Relaxed crystal structures

NaMgP (P4/nmm), relaxed in LAK:
{"group": "P4/nmm", "origin": 2, "cell": {"a": 4.275, "c": 6.864}, "sites": [["Mg", "2a", 0.75, 0.25, 0], ["P", "2c", 0.25, 0.25, 0.2117], ["Na", "2c", 0.25, 0.25, 0.6305]]}

KNa2P (Fm-3m), relaxed in LAK:
{"group": "Fm-3m", "cell": {"a": 7.106}, "sites": [["P", "4a", 0, 0, 0], ["K", "4b", 0.5, 0.5, 0.5], ["Na", "8c", 0.25, 0.25, 0.25]]}

RbNa2P (Fm-3m), relaxed in LAK:
{"group": "Fm-3m", "cell": {"a": 7.279}, "sites": [["P", "4a", 0, 0, 0], ["Rb", "4b", 0.5, 0.5, 0.5], ["Na", "8c", 0.25, 0.25, 0.25]]}

CsK2P (Fm-3m), relaxed in LAK:
{"group": "Fm-3m", "cell": {"a": 8.09}, "sites": [["P", "4a", 0, 0, 0], ["Cs", "4b", 0.5, 0.5, 0.5], ["K", "8c", 0.25, 0.25, 0.25]]}

RbK2P (Fm-3m), relaxed in LAK:
{"group": "Fm-3m", "cell": {"a": 7.921}, "sites": [["P", "4a", 0, 0, 0], ["Rb", "4b", 0.5, 0.5, 0.5], ["K", "8c", 0.25, 0.25, 0.25]]}

Rb2KP (F-43m), relaxed in LAK:
{"group": "F-43m", "cell": {"a": 8.097}, "sites": [["P", "4a", 0, 0, 0], ["Rb", "4b", 0.5, 0.5, 0.5], ["K", "4c", 0.25, 0.25, 0.25], ["Rb", "4d", 0.75, 0.75, 0.75]]}

CsRbK4P2 (R-3m), relaxed in LAK:
{"group": "R-3m", "cell": {"a": 5.659, "c": 27.792}, "sites": [["Cs", "3a", 0, 0, 0], ["Rb", "3b", 0, 0, 0.5], ["K", "6c", 0, 0, 0.1263], ["K", "6c", 0, 0, 0.3768], ["P", "6c", 0, 0, 0.2488]]}

K4MgP2 (R-3m), relaxed in LAK:
{"group": "R-3m", "cell": {"a": 5.689, "c": 27.01}, "sites": [["Mg", "3a", 0, 0, 0], ["P", "6c", 0, 0, 0.088], ["K", "6c", 0, 0, 0.208], ["K", "6c", 0, 0, 0.4013]]}

Cs2RbK6P3 (P-3m1), relaxed in LAK:
{"group": "P-3m1", "cell": {"a": 5.678, "c": 13.949}, "sites": [["Rb", "1a", 0, 0, 0], ["Cs", "2d", "1/3", "2/3", 0.67], ["P", "1b", 0, 0, 0.5], ["P", "2d", "1/3", "2/3", 0.1635], ["K", "2c", 0, 0, 0.2461], ["K", "2d", "1/3", "2/3", 0.9205], ["K", "2d", "1/3", "2/3", 0.4181]]}

Cs2RbK6P3 (P-3m1), relaxed in LAK:
{"group": "P-3m1", "cell": {"a": 5.697, "c": 31.931}, "sites": [["P", "2d", "1/3", "2/3", 0.083], ["P", "2d", "1/3", "2/3", 0.7619], ["P", "2d", "1/3", "2/3", 0.4225], ["K", "2c", 0, 0, 0.0844], ["K", "2c", 0, 0, 0.2359], ["K", "2c", 0, 0, 0.4245], ["Rb", "2d", "1/3", "2/3", 0.9724], ["K", "2d", "1/3", "2/3", 0.186], ["K", "2d", "1/3", "2/3", 0.8648], ["Cs", "2d", "1/3", "2/3", 0.6375], ["Cs", "2d", "1/3", "2/3", 0.298], ["K", "2d", "1/3", "2/3", 0.5255]]}

Cs2RbK6P3 (Pmmn), relaxed in LAK:
{"group": "Pmmn", "origin": 2, "cell": {"a": 17.051, "b": 8.035, "c": 5.694}, "sites": [["Rb", "2a", 0.25, 0.25, 0.2124], ["Cs", "4f", 0.5841, 0.25, 0.228], ["K", "4e", 0.25, 0.0031, 0.7307], ["K", "8g", 0.5846, -0.0023, 0.7373], ["P", "2b", 0.25, 0.75, 0.2409], ["P", "4f", 0.4146, 0.25, 0.7567]]}

Na3P (Pmmn), relaxed in LAK:
{"group": "Pmmn", "origin": 2, "cell": {"a": 4.906, "b": 6.558, "c": 5.068}, "sites": [["Na", "2a", 0.25, 0.25, 0.1457], ["Na", "4e", 0.25, -0.004, 0.7036], ["P", "2b", 0.25, 0.75, 0.2196]]}
